Relaxed point defects in SrOF (C2/m)

Each is one defect in a periodic cell, named by the atoms that it adds and removes. Nearby atoms may have rearranged, and its site needn't be the most stable one. Unless it was free, the lattice is the bulk crystal's, which may come from another functional.

K in place of one Sr atom (F16KO16Sr15, atomic moments summing to 0.8 μB), relaxed in HSE06:
48
Lattice="2.793 6.6247 6.504 9.5748 2.2082 -0.0111 -5.9846 4.4165 -6.5004" pbc="T T T"
Sr -0.947 4.425 -4.953
Sr 2.227 6.633 -4.956
F 4.603 6.612 -4.26
F 1.439 4.41 -4.06
F -1.717 6.623 -4.091
F 5.458 4.297 -2.51
F 1.842 6.631 -2.497
F -1.024 8.839 -2.456
F 5.464 8.928 -2.504
F -1.06 4.411 -2.435
K 4.42 6.616 -1.737
Sr 7.762 4.373 -1.646
Sr -1.796 6.66 -1.622
Sr 4.585 11.029 -1.553
Sr 1.335 4.424 -1.533
Sr 1.377 8.831 -1.542
O -0.007 1.491 -0.041
O 6.394 1.514 -0.019
O -0.075 2.958 0.028
O 6.398 2.986 -0.01
O 3.174 3.619 -0.001
O -0.062 5.884 0.042
O 6.445 5.964 0.001
O 6.448 7.286 0.001
O 0.006 7.351 0.005
O 3.2 9.632 0.001
O 0.007 10.295 -0.004
O 6.401 10.26 -0.003
O 6.396 11.733 -0.025
O 0.016 11.765 -0.015
O 3.162 5.085 0.069
O 3.183 8.165 0.066
Sr 1.838 2.185 1.547
Sr 1.884 6.627 1.527
Sr 5.006 4.379 1.565
Sr -1.344 8.817 1.556
Sr 4.998 8.882 1.585
Sr 8.343 6.636 1.693
F 7.426 4.477 2.417
F 4.311 6.625 2.415
F 1.094 8.829 2.408
F 7.375 8.781 2.421
F 1.069 4.429 2.451
F 1.802 6.614 4.031
F 8.178 6.637 4.104
F 4.918 8.842 4.067
Sr 4.164 6.619 4.943
Sr 7.337 8.85 4.939
